Relaxed crystal structures

HfTi12Ge11O48 (Cmmm), relaxed in r2SCAN:
{"group": "Cmmm", "cell": {"a": 12.841, "b": 12.885, "c": 8.767}, "sites": [["Hf", "2a", 0, 0, 0], ["Ge", "4k", 0, 0, 0.3388], ["Ge", "2b", 0.5, 0, 0], ["Ge", "4l", 0, 0.5, 0.3339], ["Ge", "4e", 0.25, 0.25, 0], ["Ge", "8m", 0.25, 0.25, 0.3337], ["Ti", "4h", 0.2484, 0, 0.5], ["Ti", "8o", 0.2542, 0, 0.1683], ["Ti", "4j", 0, 0.252, 0.5], ["Ti", "8n", 0, 0.2517, 0.1687], ["O", "4g", 0.159, 0, 0], ["O", "8o", 0.1524, 0, 0.3336], ["O", "4g", 0.3534, 0, 0], ["O", "8o", 0.3514, 0, 0.3341], ["O", "8p", 0.0993, 0.2478, 0], ["O", "16r", 0.1001, 0.2524, 0.3346], ["O", "8n", 0, 0.099, 0.183], ["O", "4j", 0, 0.0954, 0.5], ["O", "8n", 0, 0.4048, 0.1673], ["O", "4j", 0, 0.4052, 0.5], ["O", "16r", 0.2506, 0.1549, 0.1667], ["O", "8q", 0.249, 0.1548, 0.5]]}

PbTi12Ge11O48 (Cmmm), relaxed in r2SCAN:
{"group": "Cmmm", "cell": {"a": 12.871, "b": 12.907, "c": 8.782}, "sites": [["Pb", "2a", 0, 0, 0], ["Ge", "4k", 0, 0, 0.3404], ["Ge", "2b", 0.5, 0, 0], ["Ge", "4l", 0, 0.5, 0.3345], ["Ge", "4e", 0.25, 0.25, 0], ["Ge", "8m", 0.25, 0.25, 0.3338], ["Ti", "4h", 0.248, 0, 0.5], ["Ti", "8o", 0.256, 0, 0.1692], ["Ti", "4j", 0, 0.2528, 0.5], ["Ti", "8n", 0, 0.2532, 0.1687], ["O", "4g", 0.1643, 0, 0], ["O", "8o", 0.1535, 0, 0.3331], ["O", "4g", 0.3548, 0, 0], ["O", "8o", 0.3523, 0, 0.3352], ["O", "8p", 0.099, 0.2473, 0], ["O", "16r", 0.1, 0.2528, 0.3349], ["O", "8n", 0, 0.1007, 0.1893], ["O", "4j", 0, 0.0953, 0.5], ["O", "8n", 0, 0.405, 0.1677], ["O", "4j", 0, 0.4052, 0.5], ["O", "16r", 0.2512, 0.1551, 0.1669], ["O", "8q", 0.2487, 0.1549, 0.5]]}

TlTi11Ge11TaO48 (Amm2), relaxed in r2SCAN:
{"group": "Amm2", "cell": {"a": 8.813, "b": 12.915, "c": 12.899}, "sites": [["Tl", "2a", 0, 0, 0.0011], ["Ge", "4c", 0.3389, 0, -0.0017], ["Ge", "2a", 0, 0, 0.4997], ["Ge", "4c", 0.3318, 0, 0.5021], ["Ge", "4d", 0, 0.2526, 0.25], ["Ge", "8f", 0.3334, 0.253, 0.25], ["Ti", "4e", 0.5, 0.2489, 0.0001], ["Ti", "8f", 0.168, 0.2554, 0], ["Ta", "2b", 0.5, 0, 0.2528], ["Ti", "2b", 0.5, 0, 0.7464], ["Ti", "4c", 0.1634, 0, 0.2502], ["Ti", "4c", 0.1684, 0, 0.75], ["O", "4d", 0, 0.1675, 0.0008], ["O", "8f", 0.3336, 0.154, 0.0002], ["O", "4d", 0, 0.3559, -0.0008], ["O", "8f", 0.3355, 0.3528, -0.0001], ["O", "4d", 0, 0.099, 0.2472], ["O", "4d", 0, 0.0986, 0.7526], ["O", "8f", 0.3352, 0.1016, 0.254], ["O", "8f", 0.3358, 0.0997, 0.7461], ["O", "4c", 0.1958, 0, 0.1034], ["O", "4c", 0.1931, 0, 0.8975], ["O", "2b", 0.5, 0, 0.0951], ["O", "2b", 0.5, 0, 0.9052], ["O", "4c", 0.1688, 0, 0.4038], ["O", "4c", 0.1672, 0, 0.5955], ["O", "2b", 0.5, 0, 0.4064], ["O", "2b", 0.5, 0, 0.5947], ["O", "8f", 0.1668, 0.2514, 0.1556], ["O", "8f", 0.1667, 0.2503, 0.8445], ["O", "4e", 0.5, 0.2485, 0.1553], ["O", "4e", 0.5, 0.248, 0.8448]]}

TlTi11Ge11TaO48 (Amm2), relaxed in HSE06:
{"group": "Amm2", "cell": {"a": 8.767, "b": 12.863, "c": 12.847}, "sites": [["Tl", "2a", 0, 0, 0.0011], ["Ge", "4c", 0.3388, 0, -0.0018], ["Ge", "2a", 0, 0, 0.4996], ["Ge", "4c", 0.3317, 0, 0.5022], ["Ge", "4d", 0, 0.2528, 0.25], ["Ge", "8f", 0.3334, 0.2532, 0.25], ["Ti", "4e", 0.5, 0.2489, 0], ["Ti", "8f", 0.1678, 0.2556, -0.0001], ["Ta", "2b", 0.5, 0, 0.2527], ["Ti", "2b", 0.5, 0, 0.7463], ["Ti", "4c", 0.1633, 0, 0.25], ["Ti", "4c", 0.1685, 0, 0.7501], ["O", "4d", 0, 0.1678, 0.0008], ["O", "8f", 0.3336, 0.1544, 0.0002], ["O", "4d", 0, 0.3556, -0.0008], ["O", "8f", 0.3355, 0.3525, -0.0001], ["O", "4d", 0, 0.0986, 0.2472], ["O", "4d", 0, 0.0982, 0.7526], ["O", "8f", 0.3346, 0.1015, 0.2539], ["O", "8f", 0.3358, 0.0993, 0.7461], ["O", "4c", 0.1955, 0, 0.1032], ["O", "4c", 0.1928, 0, 0.8975], ["O", "2b", 0.5, 0, 0.0945], ["O", "2b", 0.5, 0, 0.9053], ["O", "4c", 0.1687, 0, 0.404], ["O", "4c", 0.167, 0, 0.5953], ["O", "2b", 0.5, 0, 0.4068], ["O", "2b", 0.5, 0, 0.5946], ["O", "8f", 0.1667, 0.2516, 0.1558], ["O", "8f", 0.1667, 0.2502, 0.8442], ["O", "4e", 0.5, 0.2485, 0.1556], ["O", "4e", 0.5, 0.2481, 0.8445]]}

HgTi11Ge11WO48 (Amm2), relaxed in r2SCAN:
{"group": "Amm2", "cell": {"a": 8.815, "b": 12.943, "c": 12.879}, "sites": [["Hg", "2a", 0, 0, 0.0038], ["Ge", "4c", 0.3385, 0, -0.0006], ["Ge", "2a", 0, 0, 0.5007], ["Ge", "4c", 0.3294, 0, 0.5033], ["Ge", "4d", 0, 0.2528, 0.2499], ["Ge", "8f", 0.3341, 0.2558, 0.2497], ["Ti", "4e", 0.5, 0.2496, -0.0001], ["Ti", "8f", 0.1671, 0.2549, -0.0003], ["W", "2b", 0.5, 0, 0.2549], ["Ti", "2b", 0.5, 0, 0.7458], ["Ti", "4c", 0.1621, 0, 0.2487], ["Ti", "4c", 0.1674, 0, 0.7541], ["O", "4d", 0, 0.1697, -0.0008], ["O", "8f", 0.334, 0.154, 0.0008], ["O", "4d", 0, 0.3567, -0.001], ["O", "8f", 0.3364, 0.3532, -0.0007], ["O", "4d", 0, 0.0987, 0.2476], ["O", "4d", 0, 0.0993, 0.753], ["O", "8f", 0.3436, 0.1001, 0.2549], ["O", "8f", 0.3368, 0.0994, 0.7451], ["O", "4c", 0.2024, 0, 0.1076], ["O", "4c", 0.1977, 0, 0.8963], ["O", "2b", 0.5, 0, 0.0993], ["O", "2b", 0.5, 0, 0.9074], ["O", "4c", 0.1703, 0, 0.403], ["O", "4c", 0.1668, 0, 0.5961], ["O", "2b", 0.5, 0, 0.4041], ["O", "2b", 0.5, 0, 0.5935], ["O", "8f", 0.1675, 0.25, 0.1557], ["O", "8f", 0.1682, 0.2515, 0.8437], ["O", "4e", 0.5, 0.2487, 0.1554], ["O", "4e", 0.5, 0.2469, 0.8445]]}

BiTi11Ge11TaO48 (Amm2), relaxed in HSE06:
{"group": "Amm2", "cell": {"a": 8.803, "b": 12.886, "c": 12.852}, "sites": [["Bi", "2a", 0, 0, 0.0024], ["Ge", "4c", 0.3413, 0, -0.0017], ["Ge", "2a", 0, 0, 0.4997], ["Ge", "4c", 0.3321, 0, 0.5021], ["Ge", "4d", 0, 0.2529, 0.2498], ["Ge", "8f", 0.3336, 0.2531, 0.25], ["Ti", "4e", 0.5, 0.2483, -0.0001], ["Ti", "8f", 0.1686, 0.2575, -0.0002], ["Ta", "2b", 0.5, 0, 0.2532], ["Ti", "2b", 0.5, 0, 0.7454], ["Ti", "4c", 0.1643, 0, 0.2511], ["Ti", "4c", 0.1696, 0, 0.7492], ["O", "4d", 0, 0.1712, 0.0001], ["O", "8f", 0.3336, 0.1554, 0.0002], ["O", "4d", 0, 0.3573, -0.0008], ["O", "8f", 0.3357, 0.3532, -0.0002], ["O", "4d", 0, 0.0982, 0.2452], ["O", "4d", 0, 0.098, 0.754], ["O", "8f", 0.3357, 0.1019, 0.2555], ["O", "8f", 0.3363, 0.0995, 0.7452], ["O", "4c", 0.2041, 0, 0.106], ["O", "4c", 0.1987, 0, 0.8961], ["O", "2b", 0.5, 0, 0.0946], ["O", "2b", 0.5, 0, 0.9052], ["O", "4c", 0.169, 0, 0.4039], ["O", "4c", 0.1676, 0, 0.5953], ["O", "2b", 0.5, 0, 0.4071], ["O", "2b", 0.5, 0, 0.5946], ["O", "8f", 0.1668, 0.2519, 0.1557], ["O", "8f", 0.1666, 0.2505, 0.8441], ["O", "4e", 0.5, 0.2482, 0.1555], ["O", "4e", 0.5, 0.2473, 0.8446]]}
